Relaxed structures from a DFT study of interstitial H near the interface of Hf0.5Zr0.5O2/SiO2 on Si(001)

They can include metastable forms and reference structures, such as a clean host or a free molecule. Learned potentials proposed many of the starting structures, and made any amorphous part.

A periodic cell (H5Hf17O130Si122Zr16, net moment 1 μB), relaxed in r2SCAN:
290
Lattice="10.8885 0 0 0 10.8885 0 1.0861 -0.355 38.0228" pbc="T T T"
O 2.847 2.737 0.147
O 8.309 8.121 0.201
Si 4.027 3.862 0.291
Si 9.455 9.275 0.266
Si 1.586 1.737 0.42
Si 1.999 7.054 0.386
Si 4.096 9.395 0.42
Si 7.198 6.973 0.5
Si 7.505 1.804 0.575
Si 9.176 3.585 0.605
Si 0.234 8.153 1.547
Si 2.82 0.059 1.618
Si 8.478 0.026 1.72
Si 5.668 2.787 1.657
Si 3.024 5.469 1.728
Si 5.625 8.199 1.741
Si 8.305 5.39 1.802
Si 0.095 2.771 1.854
Si 4.263 1.386 2.981
Si 9.777 6.802 3.003
Si 1.521 9.539 3.002
Si 7.023 9.579 3.047
Si 1.552 4.165 3.074
Si 4.336 6.813 3.134
Si 9.777 1.303 3.197
Si 6.92 4.111 3.163
Si 5.618 0.033 4.387
Si 2.918 2.745 4.381
Si 8.341 2.713 4.446
Si 0.206 5.496 4.446
Si 2.902 8.197 4.39
Si 8.39 8.172 4.371
Si 5.638 5.476 4.539
Si 0.248 10.845 4.498
Si 1.595 1.381 5.796
Si 6.969 1.371 5.785
Si 4.24 4.091 5.805
Si 9.724 4.099 5.783
Si 7.048 6.843 5.813
Si 1.556 6.855 5.788
Si 9.716 9.509 5.794
Si 4.272 9.551 5.77
Si 8.348 0.008 7.12
Si 5.624 2.738 7.14
Si 11.091 2.736 7.143
Si 2.897 5.48 7.139
Si 5.65 8.2 7.144
Si 2.936 0.025 7.168
Si 8.381 5.453 7.174
Si 11.069 8.168 7.16
Si 4.303 1.391 8.528
Si 9.7 1.371 8.489
Si 1.551 4.126 8.502
Si 6.989 4.081 8.509
Si 4.282 6.816 8.498
Si 9.729 6.817 8.546
Si 1.533 9.542 8.496
Si 7.014 9.559 8.512
Si 11.031 -0.01 9.847
Si 2.945 2.793 9.845
Si 2.908 8.182 9.838
Si 5.683 0.042 9.876
Si 8.334 2.709 9.877
Si 5.636 5.449 9.867
Si 11.083 5.454 9.895
Si 8.353 8.191 9.887
Si 1.539 1.402 11.082
Si 9.667 4.105 11.214
Si 1.571 6.828 11.233
Si 6.974 6.831 11.23
Si 4.29 9.565 11.159
Si 7.013 1.357 11.322
Si 4.311 4.109 11.287
Si 9.683 9.542 11.292
Si 2.935 0.102 12.408
Si 11.062 2.69 12.451
Si 5.535 8.144 12.531
Si 2.958 5.518 12.614
Si 8.325 5.484 12.599
Si 11.097 8.182 12.594
Si 8.327 -0.031 12.736
Si 5.669 2.738 12.687
Si 1.538 4.052 13.738
Si 1.651 9.618 13.764
Si 4.272 1.295 13.937
Si 9.798 1.357 13.934
Si 9.719 6.837 13.954
Si 7.013 4.137 14.057
Si 4.236 6.916 14.065
Si 7.329 9.921 14.726
Si 2.632 2.512 15.088
Si 10.947 5.212 15.088
Si 0.551 0.196 15.195
Si 8.742 2.996 15.216
Si 3.26 8.763 15.226
Si 5.863 5.799 15.327
Si 5.05 10.386 15.286
Si 8.277 7.884 15.528
O 1.565 1.4 15.644
H 7.933 -0.005 15.706
O 9.857 4.115 15.702
O 7.043 6.842 15.742
H 0.849 5.848 16.166
O 3.1 3.316 16.423
O 8.202 2.25 16.563
O 11.201 10.251 16.596
H 5.112 -0.012 16.698
O 5.145 5.44 16.747
O 2.482 8.646 16.698
O 8.945 8.046 17.022
Si 1.296 9.369 17.565
Si 2.638 3.378 17.974
O 6.53 3.617 17.958
O 10.096 5.904 18.038
Si 7.897 2.755 18.066
O 1.113 3.968 18.09
Si 5.343 4.693 18.158
Si 9.833 7.487 18.257
O 11.255 8.257 18.282
O 2.723 1.902 18.602
O 9.279 3.471 18.569
O 3.861 4.222 18.652
Si 10.563 4.488 18.686
O 1.997 10.272 18.71
O 7.465 1.536 19.011
O 5.936 5.636 19.335
Si 2.103 0.766 19.553
O 9.035 7.719 19.677
O 0.602 1.281 19.926
O 6.682 10.101 20.013
Si 7.555 0.571 20.291
O 10.809 4.75 20.255
O 9.152 0.272 20.456
Si 6.403 5.239 20.838
O 2.968 0.587 20.902
Si 10.414 1.04 21.083
O 7.862 4.6 21.087
Si 9.235 8.017 21.262
Hf 6.026 8.83 21.35
O 5.327 4.182 21.478
O 6.393 6.704 21.552
O 10.421 8.981 21.574
O 7.112 1.229 21.69
O 3.296 5.768 21.716
Zr 9.759 4.487 21.848
O 10.051 2.424 21.921
O 4.174 8.252 21.948
O 9.382 6.626 22.14
O 7.896 8.613 22.076
O 2.895 3.151 22.2
Si 3.931 4.374 22.241
O 1.578 7.686 22.201
O 11.057 0.297 22.378
Si 3.049 7.191 22.428
O 5.427 10.298 22.619
Hf 3.183 1.055 22.812
O 11.336 4.806 23.189
Zr 0.714 9.237 23.16
O 2.604 9.983 23.321
Zr 7.617 6.659 23.391
Hf 6.613 0.869 23.583
O 4.928 1.957 23.622
O 1.627 1.826 23.776
O 3.874 4.598 23.902
O 6.491 5.027 23.868
Hf 10.463 1.558 23.987
O 8.441 1.982 24.048
O 8.89 4.881 23.981
O 3.368 7.203 24.102
O 5.903 7.628 24.115
Hf 1.881 3.834 24.224
Zr 4.46 9.211 24.179
O 11.506 7.839 24.732
Zr 10.461 6.03 24.797
O 10.65 10.642 24.8
O 8.759 7.475 24.858
O 6.279 10.162 24.933
Hf 5.061 5.937 25.04
O 3.742 0.334 25.123
Zr 7.544 3.626 25.079
O 11.017 3.084 25.308
O 1.424 5.478 25.522
O 6.607 1.688 25.595
Zr 4.565 2.218 25.796
O 2.725 3.023 25.965
O 5.613 4.037 25.985
Hf 2.175 7.322 26.079
O 3.732 8.767 26.098
O 6.735 6.276 26.374
O 3.795 6.046 26.579
O 8.649 9.751 26.601
O 9.812 5.995 26.678
Zr 6.847 -0.249 26.822
Hf 10.552 10.445 26.85
O 1.481 0.79 26.928
Hf 8.326 7.586 26.859
O 1.287 9.123 26.942
O 8.021 3.749 26.985
Zr 3.046 10.475 26.98
O 9.953 1.474 27.122
Hf 0.942 2.727 27.213
O 4.739 0.879 27.416
O 6.536 8.793 27.636
Zr 6.514 4.925 27.957
O 1.906 6.869 28.117
O 9.974 7.92 28.127
O 7.308 1.132 28.258
O 10.412 3.922 28.279
O 2.257 3.755 28.403
Hf 8.899 2.506 28.474
O 4.917 3.645 28.495
Zr 3.37 5.465 28.57
O 8.04 6.173 28.623
Hf 9.972 5.858 28.842
O 5.226 6.397 28.934
O 10.623 10.335 28.944
O 2.788 9.7 28.966
Zr 0.837 8.512 29.07
Zr 5.625 1.876 29.28
O 0.915 1.862 29.44
O 7.306 3.463 29.486
Hf 5.786 8.325 29.472
O 5.427 10.462 29.731
O 3.741 1.493 29.968
O 11.088 6.923 30.218
Hf 2.358 2.947 30.292
O 9.263 1.876 30.369
O 2.919 5.083 30.465
O 7.391 8.191 30.468
Hf 3.625 10.355 30.607
Zr 10.893 0.484 30.682
O 9.55 4.677 30.816
O 4.427 8.464 30.985
O 0.911 9.359 30.993
O 5.841 2.516 31.338
Zr 7.922 3.249 31.502
O 1.981 0.86 31.692
O 1.046 3.679 31.732
Si 10.577 4.505 32.041
Si 7.716 8.408 32.035
O 3.491 3.352 32.172
O 7.08 4.961 32.163
Hf 11.169 7.859 32.239
O 9.178 7.85 32.303
O 9.885 0.113 32.403
O 2.4 7.211 32.35
O 7.47 9.96 32.394
Si 4.834 2.595 32.617
Zr 2.516 5.173 32.568
O 7.792 1.707 32.738
O 11.225 5.81 32.725
O 3.223 9.836 32.786
O 6.508 7.607 32.867
Si 8.403 0.248 33.029
O 4.285 1.108 33.002
Hf 4.065 7.953 33.047
Si 2.767 0.474 33.086
O 4.737 5.951 33.055
O 9.758 3.596 33.15
Si 6.384 5.954 33.195
O 5.44 3.328 33.943
O 11.204 8.722 34.026
O 1.936 0.778 34.402
O 2.435 5.215 34.53
O 8.24 0.062 34.65
O 7.194 5.837 34.605
Si 9.982 3.44 34.811
O 3.416 7.632 34.91
O 11.508 2.884 35.149
O 8.788 2.51 35.34
O 9.262 7.47 35.336
O 3.482 2.552 35.42
O 9.643 4.914 35.37
Si 1.956 1.958 35.527
Si 5.109 2.812 35.471
Si 2.445 6.476 35.545
Si 10.756 8.15 35.457
O 6.193 1.585 35.623
Si 8.493 6.062 35.567
Si 7.803 1.25 35.655
O 11.825 6.997 35.84
O 5.433 3.824 36.71
O 10.8 9.241 36.692
O 1.861 1.275 36.994
O 2.874 5.901 37.005
O 7.872 5.996 37.067
O 8.154 0.794 37.155
H 5.829 9.611 37.23
H 10.747 3.65 37.298
O 4.096 7.907 37.97

A periodic cell (H5Hf17O130Si122Zr16, charge +1), relaxed in r2SCAN:
290
Lattice="10.8885 0 0 0 10.8885 0 1.0861 -0.355 38.0228" pbc="T T T"
O 2.848 2.743 0.125
O 8.313 8.124 0.184
Si 4.028 3.866 0.283
Si 9.457 9.28 0.263
Si 1.59 1.742 0.41
Si 2.004 7.062 0.385
Si 4.1 9.401 0.414
Si 7.201 6.979 0.494
Si 7.509 1.81 0.57
Si 9.178 3.591 0.598
Si 0.237 8.161 1.543
Si 2.823 0.064 1.611
Si 5.669 2.793 1.649
Si 8.48 0.032 1.715
Si 3.028 5.474 1.723
Si 5.63 8.206 1.736
Si 0.099 2.777 1.845
Si 8.308 5.396 1.796
Si 4.265 1.392 2.974
Si 9.779 6.808 2.998
Si 1.524 9.547 2.998
Si 7.027 9.585 3.044
Si 1.554 4.17 3.069
Si 4.34 6.819 3.128
Si 9.78 1.31 3.191
Si 6.921 4.117 3.156
Si 5.622 0.041 4.382
Si 8.343 2.721 4.439
Si 2.922 2.752 4.375
Si 0.208 5.504 4.441
Si 2.906 8.204 4.386
Si 8.397 8.181 4.368
Si 0.251 -0.036 4.494
Si 5.641 5.481 4.534
Si 1.599 1.389 5.79
Si 6.972 1.379 5.782
Si 4.243 4.097 5.801
Si 9.724 4.108 5.776
Si 1.559 6.862 5.784
Si 7.05 6.853 5.806
Si 9.726 9.515 5.795
Si 4.277 9.56 5.765
Si 8.351 0.012 7.115
Si 0.204 2.745 7.133
Si 5.627 2.747 7.141
Si 2.9 5.487 7.135
Si 5.653 8.207 7.139
Si 2.942 0.035 7.164
Si 8.383 5.467 7.168
Si 11.083 8.177 7.166
Si 4.303 1.4 8.53
Si 9.706 1.377 8.476
Si 1.549 4.134 8.496
Si 6.987 4.101 8.504
Si 4.282 6.826 8.492
Si 9.73 6.828 8.543
Si 1.559 9.546 8.505
Si 7.015 9.565 8.509
Si 11.043 -0.002 9.835
Si 2.941 2.805 9.845
Si 5.679 0.042 9.875
Si 8.337 2.723 9.854
Si 5.632 5.467 9.868
Si 11.086 5.464 9.89
Si 2.939 8.193 9.861
Si 8.352 8.197 9.889
Si 1.547 1.4 11.083
Si 9.669 4.104 11.198
Si 1.572 6.839 11.23
Si 6.966 6.839 11.235
Si 4.338 9.55 11.204
Si 7.016 1.377 11.29
Si 4.297 4.132 11.283
Si 9.695 9.557 11.278
Si 2.944 0.092 12.409
Si 11.051 2.685 12.442
Si 2.947 5.542 12.631
Si 8.317 5.476 12.576
Si 11.099 8.194 12.592
Si 8.318 -0.017 12.707
Si 5.661 2.75 12.653
Si 5.659 8.208 12.654
Si 1.514 4.061 13.742
Si 1.644 9.631 13.781
Si 4.271 1.32 13.916
Si 9.766 1.363 13.933
Si 9.715 6.826 13.929
Si 6.982 4.144 14.033
Si 4.22 6.961 14.082
Si 6.996 9.505 14.176
Si 2.624 2.512 15.056
Si 10.9 5.196 15.089
Si 0.528 0.226 15.177
Si 8.69 2.992 15.194
Si 5.826 5.796 15.314
Si 3.265 8.84 15.273
Si 5.094 10.44 15.257
Si 8.232 7.85 15.464
O 1.565 1.406 15.653
O 9.799 4.11 15.72
O 7.046 6.778 15.78
H 0.771 5.839 16.188
O 3.127 3.299 16.401
O 8.119 2.191 16.512
O 11.131 10.302 16.59
H 5.358 0.007 16.655
O 5.096 5.448 16.736
O 2.497 8.812 16.777
O 8.915 8.058 16.962
Si 1.214 9.434 17.565
Si 2.621 3.416 17.917
O 6.455 3.586 17.922
Si 7.82 2.725 18.005
O 1.066 3.94 18.004
Si 5.306 4.701 18.136
O 10.061 5.92 18.142
Si 9.779 7.519 18.223
O 11.212 8.269 18.241
O 9.213 3.453 18.471
O 2.69 1.954 18.622
O 3.809 4.262 18.641
Si 10.505 4.444 18.621
O 1.742 10.372 18.806
O 7.409 1.537 19.005
O 5.932 5.621 19.313
Si 2.157 0.811 19.583
O 8.987 7.797 19.642
O 6.713 10.077 19.993
O 0.636 1.592 20.081
H 0.686 2.583 20.093
O 10.835 4.415 20.212
O 9.216 0.327 20.325
Si 7.57 0.552 20.257
Si 6.406 5.239 20.816
O 2.956 0.588 20.93
O 7.872 4.6 21.053
Si 10.313 1.083 21.19
Si 9.217 8.045 21.23
Hf 6.026 8.828 21.344
O 5.334 4.183 21.466
O 6.408 6.71 21.522
O 10.412 8.995 21.558
O 7.215 1.151 21.705
O 3.293 5.758 21.696
Zr 9.75 4.524 21.856
O 4.169 8.247 21.916
O 9.971 2.444 22.006
O 9.378 6.63 22.065
O 7.895 8.627 22.08
O 2.902 3.136 22.185
Si 3.935 4.367 22.227
O 1.573 7.679 22.178
O 11.023 0.302 22.382
Si 3.047 7.184 22.405
O 5.407 10.31 22.602
Hf 3.199 1.054 22.884
O 11.345 4.814 23.165
Zr 0.707 9.214 23.159
O 2.587 9.974 23.308
Zr 7.622 6.671 23.379
Hf 6.617 0.853 23.597
O 4.953 1.975 23.615
O 1.608 1.832 23.769
O 6.5 5.04 23.839
O 3.873 4.6 23.885
O 8.897 4.876 23.947
Hf 10.456 1.555 24.079
O 8.439 1.955 24.084
O 3.372 7.203 24.077
O 5.907 7.635 24.083
Hf 1.885 3.843 24.227
Zr 4.456 9.205 24.16
O 11.508 7.819 24.716
Zr 10.461 6.011 24.815
O 8.773 7.462 24.843
O 10.661 10.613 24.802
O 6.268 10.155 24.924
Hf 5.066 5.938 25.02
O 3.73 0.361 25.075
Zr 7.534 3.623 25.066
O 11.017 3.115 25.317
O 1.437 5.476 25.514
O 6.598 1.678 25.604
Zr 4.573 2.222 25.828
O 5.615 4.041 25.946
O 2.725 3.02 25.955
Hf 2.185 7.32 26.073
O 3.731 8.779 26.071
O 6.743 6.267 26.348
O 3.807 6.053 26.56
O 8.637 9.741 26.586
O 9.815 5.983 26.68
Zr 6.829 10.624 26.829
O 1.472 0.784 26.897
Hf 8.323 7.581 26.858
O 1.285 9.113 26.929
Hf 10.538 10.424 26.863
O 8.024 3.744 26.96
Zr 3.029 10.47 26.973
O 9.945 1.465 27.079
Hf 0.951 2.721 27.235
O 4.736 0.839 27.399
O 6.534 8.77 27.624
Zr 6.519 4.916 27.941
O 1.927 6.874 28.107
O 9.975 7.919 28.114
O 7.313 1.117 28.249
O 10.409 3.915 28.271
O 4.933 3.601 28.429
O 2.27 3.753 28.394
Hf 8.899 2.491 28.46
Zr 3.374 5.465 28.565
O 8.037 6.176 28.607
Hf 9.967 5.849 28.852
O 5.238 6.373 28.92
O 2.783 9.713 28.947
O 10.623 10.334 28.936
Zr 0.84 8.505 29.069
Zr 5.636 1.863 29.284
O 0.927 1.858 29.407
O 7.316 3.461 29.465
Hf 5.791 8.31 29.471
O 5.436 10.454 29.716
O 3.749 1.49 29.951
O 11.098 6.915 30.201
O 9.277 1.878 30.347
Hf 2.364 2.942 30.292
O 2.942 5.071 30.451
O 7.397 8.184 30.459
Hf 3.632 10.351 30.596
Zr 10.9 0.485 30.68
O 9.554 4.686 30.799
O 4.42 8.455 30.96
O 0.911 9.356 30.981
O 5.841 2.528 31.32
Zr 7.928 3.256 31.497
O 1.984 0.866 31.672
O 1.045 3.682 31.711
Si 10.58 4.51 32.03
Si 7.723 8.403 32.028
O 7.079 4.963 32.147
O 3.49 3.345 32.164
Hf 11.176 7.862 32.248
O 2.406 7.209 32.338
O 9.185 7.843 32.286
O 9.887 0.117 32.386
O 7.478 9.956 32.378
Si 4.838 2.595 32.608
Zr 2.523 5.172 32.571
O 7.792 1.703 32.706
O 11.231 5.811 32.715
O 3.222 9.835 32.759
O 6.508 7.606 32.853
Si 8.404 0.247 33.019
O 4.294 1.1 32.969
O 4.738 5.951 33.043
Hf 4.067 7.953 33.047
Si 2.772 0.476 33.07
O 9.754 3.599 33.13
Si 6.386 5.952 33.189
O 5.446 3.327 33.929
O 11.202 8.731 34.018
O 1.941 0.78 34.383
O 2.439 5.22 34.523
O 8.24 0.068 34.635
O 7.198 5.837 34.593
Si 9.983 3.442 34.799
O 3.415 7.634 34.896
O 11.51 2.884 35.123
O 8.784 2.513 35.314
O 9.646 4.919 35.349
O 9.262 7.474 35.318
O 3.485 2.553 35.393
Si 1.958 1.959 35.514
Si 5.112 2.814 35.464
Si 2.444 6.48 35.545
Si 10.752 8.157 35.455
Si 7.805 1.253 35.648
O 6.194 1.585 35.608
Si 8.496 6.065 35.56
O 11.823 7 35.819
O 5.436 3.828 36.697
O 10.804 9.246 36.685
O 1.865 1.279 36.979
O 2.874 5.909 37
O 8.162 0.802 37.144
O 7.877 5.999 37.057
H 5.832 9.617 37.224
H 10.743 3.651 37.285
O 4.101 7.911 37.959

A periodic cell (H5Hf17O130Si122Zr16, charge +1), relaxed in r2SCAN:
290
Lattice="10.8885 0 0 0 10.8885 0 1.0861 -0.355 38.0228" pbc="T T T"
O 2.853 2.731 0.136
O 8.319 8.114 0.196
Si 4.032 3.856 0.286
Si 9.461 9.271 0.266
Si 1.591 1.733 0.411
Si 2.007 7.053 0.383
Si 4.106 9.391 0.421
Si 7.205 6.97 0.498
Si 7.511 1.801 0.57
Si 9.182 3.581 0.603
Si 0.242 8.149 1.547
Si 2.826 0.054 1.616
Si 8.483 0.022 1.717
Si 5.673 2.782 1.654
Si 3.03 5.463 1.724
Si 5.634 8.195 1.744
Si 8.311 5.385 1.802
Si 0.102 2.764 1.85
Si 4.27 1.38 2.98
Si 9.786 6.795 3.004
Si 1.53 9.533 3.004
Si 7.034 9.573 3.05
Si 1.56 4.157 3.072
Si 4.344 6.805 3.132
Si 9.784 1.296 3.196
Si 6.926 4.104 3.163
Si 5.628 0.027 4.389
Si 2.926 2.74 4.381
Si 8.349 2.705 4.446
Si 0.215 5.489 4.447
Si 2.912 8.189 4.392
Si 8.402 8.167 4.375
Si 5.645 5.467 4.54
Si 0.255 10.838 4.499
Si 1.604 1.374 5.796
Si 6.979 1.362 5.79
Si 4.248 4.082 5.809
Si 9.732 4.091 5.784
Si 1.569 6.844 5.791
Si 7.056 6.838 5.813
Si 4.284 9.543 5.772
Si 9.732 9.499 5.803
Si 8.359 -0.004 7.126
Si 0.211 2.727 7.145
Si 5.633 2.73 7.146
Si 2.909 5.472 7.148
Si 5.66 8.191 7.149
Si 2.948 0.018 7.168
Si 8.39 5.449 7.172
Si 11.091 8.158 7.171
Si 4.311 1.38 8.535
Si 9.713 1.359 8.492
Si 1.558 4.115 8.507
Si 6.994 4.082 8.508
Si 4.294 6.81 8.509
Si 9.741 6.806 8.549
Si 1.566 9.527 8.508
Si 7.025 9.546 8.521
Si 11.053 -0.028 9.846
Si 5.688 0.027 9.884
Si 8.339 2.707 9.865
Si 2.951 2.783 9.854
Si 5.649 5.445 9.881
Si 11.092 5.442 9.903
Si 2.945 8.182 9.871
Si 8.366 8.173 9.896
Si 1.557 1.375 11.09
Si 9.673 4.083 11.214
Si 1.578 6.824 11.236
Si 6.992 6.812 11.25
Si 4.345 9.54 11.215
Si 7.021 1.361 11.307
Si 4.315 4.104 11.291
Si 9.704 9.529 11.29
Si 2.96 0.087 12.43
Si 11.043 2.643 12.444
Si 2.96 5.518 12.619
Si 8.342 5.457 12.615
Si 5.672 8.183 12.644
Si 11.107 8.169 12.614
Si 8.324 -0.043 12.713
Si 5.676 2.733 12.685
Si 1.511 4.039 13.705
Si 1.665 9.608 13.784
Si 4.28 1.313 13.961
Si 9.776 1.315 13.956
Si 9.74 6.807 13.986
Si 7.006 4.121 14.074
Si 4.246 6.925 14.064
Si 6.991 9.484 14.168
Si 2.597 2.516 15.053
Si 10.935 5.145 15.112
Si 0.554 0.185 15.2
Si 8.717 2.949 15.227
Si 5.836 5.783 15.336
Si 3.283 8.778 15.251
Si 5.094 10.403 15.273
Si 8.221 7.855 15.476
O 1.554 1.406 15.658
O 9.853 4.043 15.75
O 7.051 6.767 15.819
H 0.872 5.689 16.224
O 2.985 3.374 16.413
O 8.166 2.167 16.566
O 11.211 10.269 16.623
H 5.372 -0.057 16.676
O 5.061 5.456 16.749
O 2.504 8.663 16.733
O 8.89 8.142 16.968
Si 1.288 9.355 17.569
O 6.405 3.561 17.857
O 10.003 5.936 17.943
Si 7.764 2.707 18.029
Si 2.701 3.289 17.97
Si 5.3 4.7 18.14
Si 9.763 7.549 18.197
O 11.225 8.227 18.235
O 0.95 3.616 18.288
O 2.787 1.815 18.569
O 9.112 3.499 18.566
O 3.806 4.226 18.669
Si 10.308 4.567 18.708
H 0.73 2.789 18.82
O 1.941 10.228 18.777
O 7.341 1.545 19.032
O 5.947 5.592 19.313
Si 2.141 0.719 19.581
O 9.002 7.738 19.637
O 0.66 1.408 19.885
O 6.715 10.077 19.998
O 10.7 4.84 20.216
O 9.205 0.35 20.307
Si 7.575 0.55 20.277
Si 6.392 5.245 20.841
O 2.981 0.575 20.926
Si 10.425 1.097 21.037
O 7.846 4.6 21.094
Si 9.216 8.037 21.229
Hf 6.011 8.849 21.357
O 5.308 4.193 21.467
O 6.385 6.725 21.516
O 10.403 9.008 21.524
O 7.201 1.159 21.711
O 3.278 5.777 21.699
O 10.055 2.47 21.865
Zr 9.725 4.517 21.9
O 4.152 8.266 21.905
O 9.365 6.65 22.105
O 7.889 8.632 22.065
O 2.893 3.152 22.19
Si 3.916 4.387 22.237
O 1.56 7.7 22.173
O 11.055 0.329 22.313
Si 3.034 7.207 22.405
O 5.393 10.333 22.611
Hf 3.201 1.065 22.858
Zr 0.696 9.249 23.13
O 11.336 4.824 23.172
O 2.58 9.989 23.312
Zr 7.612 6.702 23.385
Hf 6.618 0.875 23.598
O 4.95 1.991 23.617
O 1.619 1.836 23.766
O 6.492 5.063 23.838
O 3.862 4.621 23.89
Hf 10.462 1.571 23.972
O 8.446 2.021 24.024
O 8.889 4.91 23.951
O 3.36 7.226 24.076
O 5.893 7.661 24.076
Hf 1.875 3.848 24.228
Zr 4.442 9.233 24.171
O 11.502 7.853 24.705
Zr 10.458 6.051 24.803
O 8.759 7.495 24.848
O 10.632 10.654 24.761
O 6.272 10.175 24.927
Hf 5.058 5.96 25.02
O 3.737 0.364 25.079
Zr 7.534 3.647 25.065
O 11.011 3.098 25.291
O 1.422 5.494 25.513
O 6.618 1.702 25.592
Zr 4.573 2.239 25.813
O 5.609 4.057 25.946
O 2.726 3.033 25.951
Hf 2.174 7.34 26.066
O 3.729 8.791 26.083
O 6.733 6.288 26.346
O 3.794 6.068 26.555
O 8.642 9.764 26.587
O 9.808 6.005 26.669
Zr 6.835 -0.246 26.828
Hf 10.542 10.461 26.835
O 1.472 0.802 26.888
Hf 8.318 7.602 26.859
O 1.277 9.135 26.919
O 8.017 3.765 26.963
Zr 3.031 10.489 26.974
O 9.946 1.488 27.103
Hf 0.934 2.737 27.215
O 4.738 0.866 27.393
O 6.537 8.791 27.625
Zr 6.509 4.936 27.94
O 1.914 6.891 28.099
O 9.964 7.926 28.121
O 7.307 1.14 28.248
O 10.404 3.936 28.265
O 4.922 3.626 28.436
O 2.256 3.768 28.386
Hf 8.892 2.518 28.464
Zr 3.361 5.479 28.557
O 8.029 6.189 28.606
Hf 9.96 5.866 28.848
O 5.224 6.394 28.914
O 2.775 9.727 28.946
O 10.619 10.348 28.917
Zr 11.716 8.522 29.059
Zr 5.628 1.884 29.278
O 0.918 1.872 29.406
O 7.303 3.48 29.469
Hf 5.784 8.326 29.468
O 5.427 10.467 29.71
O 3.741 1.504 29.947
O 11.092 6.928 30.201
O 9.267 1.892 30.35
Hf 2.356 2.956 30.281
O 2.931 5.085 30.446
O 7.388 8.192 30.461
Hf 3.626 10.365 30.593
Zr 10.891 0.496 30.667
O 9.546 4.695 30.802
O 4.417 8.471 30.963
O 0.898 9.369 30.974
O 5.837 2.533 31.322
Zr 7.92 3.265 31.497
O 1.976 0.874 31.669
O 1.041 3.693 31.709
Si 10.575 4.519 32.029
Si 7.715 8.414 32.028
O 3.486 3.358 32.159
O 7.076 4.972 32.154
Hf 11.168 7.872 32.239
O 2.4 7.22 32.336
O 9.178 7.856 32.289
O 9.883 0.125 32.38
O 7.471 9.967 32.378
Si 4.83 2.604 32.606
Zr 2.517 5.183 32.563
O 7.79 1.714 32.714
O 11.225 5.822 32.713
O 3.212 9.844 32.76
O 6.504 7.617 32.859
Si 8.402 0.257 33.015
O 4.283 1.11 32.97
O 4.733 5.962 33.044
Hf 4.06 7.963 33.044
Si 2.761 0.485 33.067
O 9.755 3.606 33.134
Si 6.381 5.964 33.192
O 5.439 3.331 33.932
O 11.199 8.731 34.02
O 1.933 0.787 34.384
O 2.435 5.223 34.519
O 8.244 0.072 34.633
O 7.192 5.846 34.599
Si 9.982 3.447 34.8
O 3.411 7.64 34.898
O 11.509 2.889 35.134
O 8.786 2.517 35.322
O 9.259 7.477 35.327
O 3.484 2.554 35.403
O 9.643 4.922 35.355
Si 1.956 1.962 35.517
Si 5.11 2.813 35.463
Si 2.442 6.482 35.541
Si 10.752 8.155 35.455
Si 7.807 1.255 35.646
O 6.195 1.586 35.608
Si 8.493 6.068 35.562
O 11.822 7 35.825
O 5.436 3.822 36.703
O 10.804 9.241 36.691
O 1.865 1.276 36.982
O 2.876 5.907 36.996
O 8.161 0.8 37.144
O 7.877 5.995 37.063
H 5.841 9.609 37.234
H 10.75 3.647 37.294
O 4.108 7.902 37.967
